Relaxed structures from a DFT study of the reaction O-SiMe3* + H → O-SiMe2* + CH4 (ligand's removal by a hydrogen atom; following O-H* + SiMe3(NMe2) → O-SiMe3* + HNMe2; the grafted Si is bonded to one O of the surface) on α-cristobalite SiO2(101) with 4.9 single silanols per nm²

They can include metastable forms and reference structures, such as a clean host or a free molecule. Learned potentials proposed many of the starting structures, and made any amorphous part.

A slab (C3H25O64Si33, net moment 1 μB), relaxed in r2SCAN+rVV10 with the first 40 atoms held:
125
Lattice="12.8567 0 0 -2.0524 12.6918 0 0 0 27.5" pbc="T T F"
H 7.08 2.814 6
H 3.353 5.987 6
H -0.375 9.16 6
H 8.755 12.333 6
H 1.73 0.184 6.474
H 10.859 3.357 6.474
H 7.132 6.53 6.474
H 3.405 9.703 6.474
O 5.86 1.102 7.332
O 2.133 4.275 7.332
O 11.262 7.448 7.332
O 7.535 10.621 7.332
Si 6.589 2.542 7.355
Si 2.862 5.715 7.355
Si -0.866 8.888 7.355
Si 8.264 12.061 7.355
Si 2.254 0.294 7.843
O 9.266 0.518 7.774
Si 11.383 3.467 7.843
O 5.539 3.691 7.774
Si 7.656 6.64 7.843
O 1.812 6.864 7.774
Si 3.929 9.813 7.843
O 10.942 10.037 7.774
O 0 2.816 7.898
O 9.129 5.989 7.898
O 5.402 9.162 7.898
O 1.675 12.335 7.898
Si 5.232 0.017 8.345
O 2.383 1.84 8.29
Si 1.505 3.19 8.345
O 11.512 5.013 8.29
Si 10.634 6.363 8.345
O 7.785 8.186 8.29
Si 6.907 9.536 8.345
O 4.058 11.358 8.29
O 7.806 2.577 8.414
O 4.078 5.75 8.414
O 0.351 8.923 8.414
O 9.48 12.096 8.414
Si 10.775 11.237 8.849
Si 9.108 1.719 8.854
O 10.408 2.677 8.863
Si 5.379 4.894 8.854
O 6.681 5.848 8.864
Si 1.65 8.065 8.853
O 2.953 9.02 8.864
O -0.775 12.188 8.866
O 5.255 0.628 9.84
O 1.527 3.823 9.829
O 10.667 7.01 9.819
O 6.927 10.179 9.823
O 10.526 10.659 10.335
O 8.935 1.151 10.355
O 5.193 4.334 10.358
O 1.456 7.493 10.353
O 0.106 2.131 11.249
O 9.211 5.331 11.211
O 5.462 8.521 11.233
Si 4.605 0.396 11.298
Si 0.866 3.561 11.272
Si 9.989 6.75 11.253
Si 6.258 9.934 11.265
O 1.731 11.692 11.287
O 3.61 1.629 11.622
O -0.163 4.758 11.615
O 8.959 7.944 11.588
O 5.248 11.143 11.61
Si 9.407 1.365 11.892
Si 5.673 4.551 11.891
Si 1.923 7.699 11.89
Si 11.04 10.829 11.859
O -0.351 10.178 12.002
O 10.877 0.752 12.149
O 7.144 3.94 12.135
O 3.398 7.094 12.132
O 9.525 2.932 12.268
O 5.783 6.116 12.276
O 2.026 9.259 12.289
O -1.672 12.386 12.265
O 5.758 0.398 12.432
Si 12.433 1.09 12.384
O 2.027 3.593 12.4
Si 8.693 4.309 12.366
O 11.146 6.763 12.384
Si 4.94 7.489 12.374
O 7.421 9.934 12.388
Si 1.162 10.624 12.366
Si -0.393 5.897 12.745
Si 8.731 9.058 12.744
O 8.344 0.601 12.831
Si 3.365 2.758 12.756
O 4.624 3.768 12.842
O 0.878 6.893 12.831
O 10.01 10.046 12.833
Si 5.053 12.253 12.781
O -0.175 1.761 13.849
O 8.92 5.022 13.817
O 5.135 8.196 13.833
O 1.271 11.294 13.821
H 0.74 1.742 14.162
O 3.025 2.062 14.19
H 9.821 4.971 14.166
O -0.747 5.197 14.173
H 6.037 8.193 14.181
O 8.392 8.319 14.155
H 4.849 10.575 14.233
O 4.904 11.537 14.225
H 8.692 7.408 14.258
H -0.356 4.336 14.355
H 3.585 1.33 14.467
H 1.208 8.418 15.11
H -1.305 10.172 15.18
H 2.809 9.105 15.378
Si 1.061 10.87 15.418
H -1.191 11.892 15.549
C 1.761 9.167 15.682
C -0.764 10.912 15.776
H 3.003 12.263 16.039
H 3.54 0.428 16.409
C 1.983 12.144 16.414
H 1.702 8.884 16.736
H -0.965 10.698 16.828
H 2.05 11.838 17.461
H 0.448 1.986 21.135

A slab (C3H25O64Si33, net moment 1 μB), relaxed in r2SCAN+rVV10 with the first 40 atoms held:
125
Lattice="12.8567 0 0 -2.0524 12.6918 0 0 0 27.5" pbc="T T F"
H 7.08 2.814 6
H 3.353 5.987 6
H -0.375 9.16 6
H 8.755 12.333 6
H 1.73 0.184 6.474
H 10.859 3.357 6.474
H 7.132 6.53 6.474
H 3.405 9.703 6.474
O 5.86 1.102 7.332
O 2.133 4.275 7.332
O 11.262 7.448 7.332
O 7.535 10.621 7.332
Si 6.589 2.542 7.355
Si 2.862 5.715 7.355
Si -0.866 8.888 7.355
Si 8.264 12.061 7.355
Si 2.254 0.294 7.843
O 9.266 0.518 7.774
Si 11.383 3.467 7.843
O 5.539 3.691 7.774
Si 7.656 6.64 7.843
O 1.812 6.864 7.774
Si 3.929 9.813 7.843
O 10.942 10.037 7.774
O 0 2.816 7.898
O 9.129 5.989 7.898
O 5.402 9.162 7.898
O 1.675 12.335 7.898
Si 5.232 0.017 8.345
O 2.383 1.84 8.29
Si 1.505 3.19 8.345
O 11.512 5.013 8.29
Si 10.634 6.363 8.345
O 7.785 8.186 8.29
Si 6.907 9.536 8.345
O 4.058 11.358 8.29
O 7.806 2.577 8.414
O 4.078 5.75 8.414
O 0.351 8.923 8.414
O 9.48 12.096 8.414
Si 10.774 11.237 8.849
Si 9.108 1.719 8.854
O 10.408 2.677 8.863
Si 5.379 4.894 8.853
O 6.681 5.848 8.863
Si 1.65 8.066 8.854
O 2.953 9.02 8.864
O -0.774 12.188 8.866
O 5.256 0.627 9.841
O 1.526 3.824 9.828
O 10.669 7.01 9.819
O 6.927 10.179 9.822
O 10.524 10.66 10.335
O 8.937 1.153 10.356
O 5.192 4.335 10.359
O 1.455 7.495 10.354
O 9.207 5.334 11.209
O 5.46 8.524 11.232
Si 4.604 0.397 11.298
O 0.104 2.133 11.25
Si 0.865 3.563 11.271
Si 9.988 6.752 11.251
Si 6.256 9.936 11.264
O 1.729 11.694 11.288
O 3.611 1.633 11.619
O -0.165 4.76 11.613
O 8.96 7.949 11.582
O 5.249 11.147 11.607
Si 9.405 1.369 11.893
Si 5.67 4.552 11.892
Si 1.921 7.701 11.891
Si 11.037 10.83 11.859
O -0.353 10.18 12.003
O 7.142 3.942 12.138
O 3.396 7.098 12.135
O 10.875 0.757 12.155
O 9.523 2.937 12.269
O 5.78 6.118 12.276
O 2.023 9.261 12.292
O -1.676 12.388 12.265
O 5.756 0.398 12.432
Si 12.432 1.093 12.386
O 2.025 3.595 12.399
Si 8.691 4.313 12.365
O 11.142 6.763 12.385
Si 4.938 7.492 12.374
O 7.419 9.934 12.388
Si 1.159 10.627 12.367
Si -0.396 5.898 12.745
Si 8.729 9.058 12.742
O 8.341 0.604 12.831
Si 3.364 2.759 12.755
O 4.621 3.77 12.843
O 0.875 6.895 12.831
O 10.008 10.047 12.835
Si 5.053 12.254 12.78
O 8.919 5.03 13.815
O 5.137 8.199 13.833
O 1.266 11.299 13.822
O -0.171 1.763 13.852
O 8.389 8.314 14.15
H 0.747 1.749 14.159
O 3.021 2.059 14.186
H 9.82 4.977 14.164
O -0.75 5.196 14.172
H 8.688 7.402 14.249
H 6.039 8.192 14.181
H 4.854 10.573 14.23
O 4.904 11.535 14.222
H -0.357 4.337 14.356
H 3.57 1.314 14.453
H 1.174 8.43 15.111
H -1.328 10.209 15.186
H 2.777 9.104 15.404
Si 1.047 10.884 15.421
H -1.194 11.933 15.535
C 1.725 9.174 15.693
C -0.778 10.95 15.773
H 3.008 12.242 16.043
H 3.563 0.442 16.397
C 1.985 12.148 16.414
H 1.648 8.889 16.745
H -0.984 10.752 16.829
H 2.039 11.85 17.463
H 9.86 11.319 17.859

A slab (C3H25O64Si33, net moment 1 μB), relaxed in r2SCAN+rVV10 with the first 40 atoms held:
125
Lattice="12.8567 0 0 -2.0524 12.6918 0 0 0 27.5" pbc="T T F"
H 7.08 2.814 6
H 3.353 5.987 6
H -0.375 9.16 6
H 8.755 12.333 6
H 1.73 0.184 6.474
H 10.859 3.357 6.474
H 7.132 6.53 6.474
H 3.405 9.703 6.474
O 5.86 1.102 7.332
O 2.133 4.275 7.332
O 11.262 7.448 7.332
O 7.535 10.621 7.332
Si 6.589 2.542 7.355
Si 2.862 5.715 7.355
Si -0.866 8.888 7.355
Si 8.264 12.061 7.355
Si 2.254 0.294 7.843
O 9.266 0.518 7.774
Si 11.383 3.467 7.843
O 5.539 3.691 7.774
Si 7.656 6.64 7.843
O 1.812 6.864 7.774
Si 3.929 9.813 7.843
O 10.942 10.037 7.774
O 0 2.816 7.898
O 9.129 5.989 7.898
O 5.402 9.162 7.898
O 1.675 12.335 7.898
Si 5.232 0.017 8.345
O 2.383 1.84 8.29
Si 1.505 3.19 8.345
O 11.512 5.013 8.29
Si 10.634 6.363 8.345
O 7.785 8.186 8.29
Si 6.907 9.536 8.345
O 4.058 11.358 8.29
O 7.806 2.577 8.414
O 4.078 5.75 8.414
O 0.351 8.923 8.414
O 9.48 12.096 8.414
Si 10.775 11.237 8.849
Si 9.108 1.719 8.854
O 10.408 2.677 8.863
Si 5.379 4.894 8.854
O 6.681 5.848 8.863
Si 1.65 8.065 8.853
O 2.953 9.02 8.864
O -0.775 12.188 8.866
O 5.254 0.629 9.84
O 1.526 3.824 9.828
O 10.667 7.011 9.819
O 6.928 10.18 9.822
O 10.526 10.657 10.334
O 8.936 1.151 10.355
O 5.194 4.334 10.359
O 1.456 7.491 10.352
O 9.215 5.33 11.212
O 5.464 8.522 11.231
Si 4.605 0.398 11.3
O 0.107 2.133 11.252
Si 0.867 3.563 11.273
Si 9.991 6.751 11.253
Si 6.259 9.935 11.263
O 1.732 11.695 11.288
O 3.612 1.632 11.628
O -0.163 4.76 11.616
O 8.959 7.944 11.588
O 5.249 11.144 11.607
Si 9.409 1.364 11.892
Si 5.676 4.552 11.891
Si 1.926 7.699 11.888
Si 11.042 10.828 11.857
O -0.349 10.177 12
O 10.879 0.75 12.148
O 7.147 3.94 12.134
O 3.401 7.094 12.13
O 9.528 2.931 12.267
O 5.787 6.117 12.275
O 2.03 9.259 12.285
O -1.67 12.385 12.261
O 5.762 0.399 12.43
Si 12.435 1.089 12.385
O 2.028 3.596 12.399
Si 8.696 4.308 12.366
O 11.148 6.766 12.385
Si 4.942 7.489 12.372
O 7.423 9.935 12.386
Si 1.164 10.624 12.364
Si -0.392 5.901 12.745
Si 8.732 9.059 12.743
O 8.347 0.599 12.832
Si 3.367 2.764 12.758
O 4.628 3.771 12.844
O 0.881 6.895 12.831
O 10.012 10.045 12.833
Si 5.055 12.253 12.78
O 8.924 5.02 13.818
O 5.136 8.197 13.831
O 1.273 11.29 13.82
O -0.173 1.753 13.853
H 0.742 1.737 14.165
O 3.021 2.078 14.195
H 9.825 4.968 14.167
O -0.748 5.204 14.175
H 6.037 8.194 14.181
O 8.39 8.322 14.154
H 4.846 10.572 14.228
O 4.904 11.534 14.222
H 8.696 7.414 14.263
H -0.339 4.354 14.371
H 3.615 1.393 14.518
H 1.222 8.422 15.124
H -1.305 10.159 15.169
H 2.815 9.124 15.398
Si 1.054 10.875 15.417
H -1.205 11.883 15.521
C 1.765 9.179 15.695
C -0.773 10.908 15.762
H 2.975 12.301 16.037
H 3.496 0.433 16.422
C 1.959 12.16 16.415
H 1.703 8.901 16.75
H -0.983 10.705 16.815
H 2.038 11.848 17.46
H 5.245 1.149 18.67

A slab (C2H21O64Si33, net moment 1 μB), relaxed in r2SCAN+rVV10 with the first 40 atoms held:
120
Lattice="12.8567 0 0 -2.0524 12.6918 0 0 0 27.5" pbc="T T F"
H 7.08 2.814 6
H 3.353 5.987 6
H -0.375 9.16 6
H 8.755 12.333 6
H 1.73 0.184 6.474
H 10.859 3.357 6.474
H 7.132 6.53 6.474
H 3.405 9.703 6.474
O 5.86 1.102 7.332
O 2.133 4.275 7.332
O 11.262 7.448 7.332
O 7.535 10.621 7.332
Si 6.589 2.542 7.355
Si 2.862 5.715 7.355
Si -0.866 8.888 7.355
Si 8.264 12.061 7.355
Si 2.254 0.294 7.843
O 9.266 0.518 7.774
Si 11.383 3.467 7.843
O 5.539 3.691 7.774
Si 7.656 6.64 7.843
O 1.812 6.864 7.774
Si 3.929 9.813 7.843
O 10.942 10.037 7.774
O 0 2.816 7.898
O 9.129 5.989 7.898
O 5.402 9.162 7.898
O 1.675 12.335 7.898
Si 5.232 0.017 8.345
O 2.383 1.84 8.29
Si 1.505 3.19 8.345
O 11.512 5.013 8.29
Si 10.634 6.363 8.345
O 7.785 8.186 8.29
Si 6.907 9.536 8.345
O 4.058 11.358 8.29
O 7.806 2.577 8.414
O 4.078 5.75 8.414
O 0.351 8.923 8.414
O 9.48 12.096 8.414
Si 5.378 4.891 8.85
Si 1.65 8.064 8.85
Si 9.103 1.717 8.86
O 10.407 2.673 8.864
O 6.678 5.849 8.863
O 2.951 9.021 8.864
Si 10.787 11.238 8.859
O -0.776 12.203 8.861
O 5.213 0.704 9.799
O 1.514 3.848 9.815
O 10.648 7.008 9.823
O 6.905 10.182 9.824
O 5.193 4.293 10.34
O 1.452 7.472 10.339
O 8.911 1.155 10.367
O 10.671 10.668 10.371
Si 4.55 0.506 11.248
O 0.012 2.232 11.239
Si 0.809 3.642 11.243
O 9.16 5.393 11.26
Si 9.96 6.803 11.262
O 5.434 8.595 11.31
Si 6.24 9.998 11.282
O 1.735 11.768 11.271
O 3.523 1.705 11.593
O -0.198 4.865 11.551
O 8.964 8.035 11.572
O 5.239 11.229 11.587
Si 9.363 1.383 11.91
Si 5.652 4.557 11.87
Si 1.923 7.709 11.869
Si -1.753 10.926 11.918
O 3.386 7.089 12.132
O 10.836 0.785 12.178
O 7.112 3.946 12.171
O 5.781 6.133 12.169
O 2.051 9.284 12.191
O -1.688 12.505 12.244
O 5.75 0.584 12.324
O 9.483 2.956 12.257
O -0.276 10.379 12.288
Si 12.382 1.181 12.382
O 1.961 3.683 12.378
Si 8.659 4.337 12.392
O 11.115 6.829 12.398
Si 4.93 7.487 12.385
O 7.427 10.024 12.383
Si 1.304 10.695 12.412
Si 3.291 2.839 12.732
Si -0.417 5.961 12.728
Si 8.744 9.151 12.732
Si 4.961 12.342 12.733
O 4.576 3.814 12.829
O 0.854 6.958 12.829
O 10.025 10.136 12.833
O 8.313 0.607 12.875
O -0.222 1.867 13.841
O 1.793 11.309 13.829
O 8.898 5.009 13.858
O 5.106 8.042 13.895
O -0.756 5.207 14.132
O 8.408 8.417 14.145
O 4.511 11.6 14.096
H 0.692 1.836 14.158
O 2.902 2.164 14.162
H 9.809 4.98 14.182
H 5.995 8.267 14.196
H -0.38 4.331 14.272
H 8.741 7.523 14.279
H 3.512 1.551 14.582
Si 3.07 11.384 14.884
H 3.253 8.96 15.207
H 5.169 1.113 15.43
H 6.63 10.335 15.356
C 4.871 0.196 15.947
C 3.141 9.827 15.859
H 3.844 0.291 16.309
H 2.23 9.706 16.45
H 3.994 9.833 16.541
H 5.515 0.133 16.828

A slab (C2H21O64Si33, net moment 1 μB), relaxed in r2SCAN+rVV10 with the first 40 atoms held:
120
Lattice="12.8567 0 0 -2.0524 12.6918 0 0 0 27.5" pbc="T T F"
H 7.08 2.814 6
H 3.353 5.987 6
H -0.375 9.16 6
H 8.755 12.333 6
H 1.73 0.184 6.474
H 10.859 3.357 6.474
H 7.132 6.53 6.474
H 3.405 9.703 6.474
O 5.86 1.102 7.332
O 2.133 4.275 7.332
O 11.262 7.448 7.332
O 7.535 10.621 7.332
Si 6.589 2.542 7.355
Si 2.862 5.715 7.355
Si -0.866 8.888 7.355
Si 8.264 12.061 7.355
Si 2.254 0.294 7.843
O 9.266 0.518 7.774
Si 11.383 3.467 7.843
O 5.539 3.691 7.774
Si 7.656 6.64 7.843
O 1.812 6.864 7.774
Si 3.929 9.813 7.843
O 10.942 10.037 7.774
O 0 2.816 7.898
O 9.129 5.989 7.898
O 5.402 9.162 7.898
O 1.675 12.335 7.898
Si 5.232 0.017 8.345
O 2.383 1.84 8.29
Si 1.505 3.19 8.345
O 11.512 5.013 8.29
Si 10.634 6.363 8.345
O 7.785 8.186 8.29
Si 6.907 9.536 8.345
O 4.058 11.358 8.29
O 7.806 2.577 8.414
O 4.078 5.75 8.414
O 0.351 8.923 8.414
O 9.48 12.096 8.414
Si 1.649 8.064 8.849
Si 9.103 1.717 8.861
O 10.407 2.673 8.864
Si 5.378 4.891 8.851
O 6.678 5.849 8.863
O 2.952 9.02 8.864
Si 10.787 11.238 8.859
O -0.776 12.203 8.861
O 5.214 0.702 9.8
O 1.516 3.848 9.814
O 10.65 7.007 9.823
O 6.907 10.18 9.825
O 5.193 4.297 10.342
O 1.443 7.472 10.337
O 8.911 1.156 10.368
O 10.673 10.667 10.371
O 0.018 2.226 11.236
Si 0.812 3.637 11.242
Si 4.554 0.499 11.25
O 9.166 5.385 11.258
Si 9.964 6.797 11.262
O 5.443 8.584 11.308
Si 6.246 9.989 11.283
O 1.742 11.759 11.273
O 3.525 1.696 11.597
O -0.198 4.857 11.552
O 8.966 8.026 11.574
O 5.242 11.219 11.591
Si 9.366 1.379 11.911
Si 5.653 4.554 11.874
Si 1.922 7.701 11.866
Si -1.75 10.921 11.918
O 3.386 7.077 12.111
O 10.84 0.782 12.175
O 7.115 3.943 12.169
O 5.781 6.128 12.185
O 2.053 9.274 12.195
O -1.685 12.5 12.246
O 5.756 0.576 12.325
O 9.484 2.951 12.265
O -0.273 10.374 12.288
Si 12.386 1.177 12.381
O 1.965 3.678 12.376
Si 8.661 4.333 12.391
O 11.119 6.824 12.397
Si 4.925 7.482 12.383
O 7.43 10.014 12.386
Si 1.308 10.686 12.415
Si 3.293 2.832 12.733
Si -0.415 5.954 12.729
Si 8.75 9.142 12.735
Si 4.965 12.334 12.735
O 4.579 3.805 12.83
O 0.858 6.947 12.829
O 10.029 10.132 12.832
O 8.318 0.598 12.875
O -0.219 1.867 13.838
O 1.796 11.301 13.832
O 8.898 5.012 13.855
O 5.07 8.045 13.893
O -0.757 5.199 14.132
O 4.515 11.592 14.099
H 0.694 1.834 14.157
O 2.899 2.16 14.164
H 9.809 4.984 14.18
H 5.945 8.306 14.206
O 8.429 8.409 14.15
H -0.388 4.319 14.268
H 8.727 7.5 14.266
H 3.508 1.55 14.589
Si 3.073 11.386 14.887
H 3.253 8.964 15.241
H 6.58 10.214 15.339
H 5.176 1.12 15.409
C 4.879 0.208 15.937
C 3.141 9.84 15.88
H 3.856 0.308 16.307
H 2.231 9.727 16.474
H 3.994 9.857 16.563
H 5.531 0.152 16.812

A slab (C2H21O64Si33, net moment 1 μB), relaxed in r2SCAN+rVV10 with the first 40 atoms held:
120
Lattice="12.8567 0 0 -2.0524 12.6918 0 0 0 27.5" pbc="T T F"
H 7.08 2.814 6
H 3.353 5.987 6
H -0.375 9.16 6
H 8.755 12.333 6
H 1.73 0.184 6.474
H 10.859 3.357 6.474
H 7.132 6.53 6.474
H 3.405 9.703 6.474
O 5.86 1.102 7.332
O 2.133 4.275 7.332
O 11.262 7.448 7.332
O 7.535 10.621 7.332
Si 6.589 2.542 7.355
Si 2.862 5.715 7.355
Si -0.866 8.888 7.355
Si 8.264 12.061 7.355
Si 2.254 0.294 7.843
O 9.266 0.518 7.774
Si 11.383 3.467 7.843
O 5.539 3.691 7.774
Si 7.656 6.64 7.843
O 1.812 6.864 7.774
Si 3.929 9.813 7.843
O 10.942 10.037 7.774
O 0 2.816 7.898
O 9.129 5.989 7.898
O 5.402 9.162 7.898
O 1.675 12.335 7.898
Si 5.232 0.017 8.345
O 2.383 1.84 8.29
Si 1.505 3.19 8.345
O 11.512 5.013 8.29
Si 10.634 6.363 8.345
O 7.785 8.186 8.29
Si 6.907 9.536 8.345
O 4.058 11.358 8.29
O 7.806 2.577 8.414
O 4.078 5.75 8.414
O 0.351 8.923 8.414
O 9.48 12.096 8.414
Si 9.104 1.72 8.849
Si 10.775 11.238 8.847
O 10.41 2.671 8.865
Si 5.38 4.894 8.852
O 6.681 5.85 8.862
Si 1.65 8.064 8.852
O 2.952 9.02 8.864
O -0.775 12.189 8.868
O 5.233 0.634 9.841
O 1.535 3.8 9.838
O 10.684 7.013 9.818
O 6.943 10.182 9.821
O 8.891 1.148 10.342
O 1.457 7.482 10.348
O 10.534 10.662 10.337
O 5.213 4.326 10.353
O 9.297 5.28 11.203
O 5.498 8.502 11.214
Si 4.625 0.394 11.32
O 0.142 2.126 11.314
Si 0.923 3.548 11.306
Si 10.034 6.719 11.258
Si 6.287 9.915 11.266
O 1.757 11.682 11.305
O -0.111 4.745 11.645
O 8.979 7.887 11.61
O 5.274 11.113 11.629
O 3.625 1.604 11.705
Si 9.421 1.323 11.859
Si 5.728 4.544 11.875
Si 1.962 7.676 11.874
Si 11.057 10.801 11.858
O 10.889 0.665 12.007
O -0.326 10.163 11.991
O 7.202 3.923 12.093
O 3.438 7.062 12.08
O 9.576 2.88 12.267
O 5.847 6.111 12.252
Si 4.974 7.464 12.348
O 2.069 9.239 12.267
O -1.669 12.35 12.318
O 5.811 0.381 12.413
Si 12.414 1.048 12.365
O 2.091 3.583 12.416
Si 8.752 4.266 12.351
O 11.195 6.752 12.385
O 7.458 9.899 12.382
Si 1.191 10.589 12.354
O 8.396 0.561 12.839
Si 3.438 2.77 12.824
O 4.692 3.785 12.842
Si -0.343 5.894 12.761
O 0.93 6.886 12.84
Si 8.756 9.015 12.75
O 10.042 10 12.833
Si 5.089 12.232 12.792
O -0.269 1.744 13.833
O 8.969 4.978 13.804
O 5.127 8.164 13.813
O 1.313 11.196 13.839
H 9.87 4.935 14.154
O -0.703 5.213 14.197
H 6.021 8.198 14.176
O 8.428 8.301 14.175
O 4.965 11.537 14.246
O 3.323 2.191 14.327
H 8.701 7.381 14.273
H 4.701 10.612 14.268
H -0.227 4.409 14.43
H 2.651 1.518 14.512
H 12.55 1.166 14.598
H -1.408 10.195 15.056
Si 0.59 11.679 15.234
C -0.621 10.375 15.791
H -0.082 9.434 15.942
H 4.672 0.099 16.068
C 1.932 12.043 16.464
H -1.093 10.651 16.736
H 2.503 11.13 16.665
H 1.523 12.408 17.407
